Relaxed surfaces of GeCr2O6 (P42/mnm)

Miller indices refer to the conventional cell with roughly a = 4.4 Å, c = 8.7 Å. A slab's termination, or an adsorbate's site, needn't be the most stable one. Unless it was free, the lattice is the bulk crystal's, which may come from another functional.

A (110) slab with H added as an adsorbate (Cr12Ge6HO36, net moment 25 μB), relaxed in RPBE with the first 33 atoms held:
55
Lattice="6.3525 0 0 0 8.8546 0 0 0 23.118" pbc="T T F"
O 0 0 5.95
O 0 2.897 5.91
O 0 5.957 5.91
O 1.984 1.447 6.935
O 4.369 1.447 6.935
Cr 0 1.49 6.948
Cr 0 7.364 6.948
O 1.984 7.407 6.935
O 4.369 7.407 6.935
O 1.965 4.427 6.964
O 4.387 4.427 6.964
Ge 0 4.427 7.122
Ge 3.176 0 7.248
Cr 3.176 2.948 7.239
Cr 3.176 5.907 7.239
O 0 0 8.355
O 0 2.941 8.355
O 0 5.913 8.355
O 3.176 0 9.067
O 3.176 2.964 9.056
O 3.176 5.89 9.056
Ge 0 0 10.309
O 1.25 1.474 10.309
Cr 3.176 1.474 10.309
O 5.102 1.474 10.309
Cr 0 2.933 10.309
O 1.267 4.427 10.309
Ge 3.176 4.427 10.309
O 5.085 4.427 10.309
Cr 0 5.922 10.309
O 1.25 7.38 10.309
Cr 3.176 7.381 10.309
O 5.102 7.38 10.309
O 3.181 2.957 11.564
O 3.18 5.887 11.559
O 3.18 8.851 11.565
O 6.34 0.047 12.294
O 6.341 2.932 12.261
O 6.349 5.905 12.303
Cr 3.169 2.922 13.378
Cr 3.156 5.891 13.381
Ge 3.174 8.833 13.385
Ge 6.349 4.384 13.454
Cr 6.348 7.42 13.52
O 1.951 4.393 13.628
O 1.981 1.421 13.724
O 4.359 1.422 13.735
O 4.386 4.403 13.681
O 1.963 7.395 13.679
O 4.372 7.387 13.721
Cr 6.347 1.414 13.782
O 6.349 2.86 14.703
O 6.349 0.039 14.775
O 0.06 5.796 14.827
H 5.65 5.726 15.425

A (110) slab with O2H added as an adsorbate (Cr12Ge6HO38, net moment 23 μB), relaxed in RPBE with the first 33 atoms held:
57
Lattice="6.3525 0 0 0 8.8546 0 0 0 23.118" pbc="T T F"
O 0 0 5.95
O 0 2.897 5.91
O 0 5.957 5.91
O 1.984 1.447 6.935
O 4.369 1.447 6.935
Cr 0 1.49 6.948
Cr 0 7.364 6.948
O 1.984 7.407 6.935
O 4.369 7.407 6.935
O 1.965 4.427 6.964
O 4.387 4.427 6.964
Ge 0 4.427 7.122
Ge 3.176 0 7.248
Cr 3.176 2.948 7.239
Cr 3.176 5.907 7.239
O 0 0 8.355
O 0 2.941 8.355
O 0 5.913 8.355
O 3.176 0 9.067
O 3.176 2.964 9.056
O 3.176 5.89 9.056
Ge 0 0 10.309
O 1.25 1.474 10.309
Cr 3.176 1.474 10.309
O 5.102 1.474 10.309
Cr 0 2.933 10.309
O 1.267 4.427 10.309
Ge 3.176 4.427 10.309
O 5.085 4.427 10.309
Cr 0 5.922 10.309
O 1.25 7.38 10.309
Cr 3.176 7.381 10.309
O 5.102 7.38 10.309
O 3.177 0.007 11.546
O 3.176 2.939 11.552
O 3.181 5.883 11.572
O 0.013 2.922 12.246
O 0.013 0.051 12.284
O 0.006 5.903 12.276
Cr 3.189 2.917 13.34
Ge 0.017 4.378 13.431
Ge 3.179 8.828 13.365
Cr 0.011 7.412 13.489
O 1.966 4.336 13.619
O 4.42 4.329 13.585
Cr 3.214 5.876 13.571
O 4.412 7.422 13.635
O 1.999 1.429 13.71
O 4.373 1.424 13.701
O 1.968 7.421 13.662
Cr 0.008 1.408 13.779
O 0.009 2.837 14.691
O 0.008 0.044 14.765
O 6.301 5.787 14.755
H 0.669 5.732 15.426
O 3.222 5.84 15.567
O 2.233 5.77 16.372
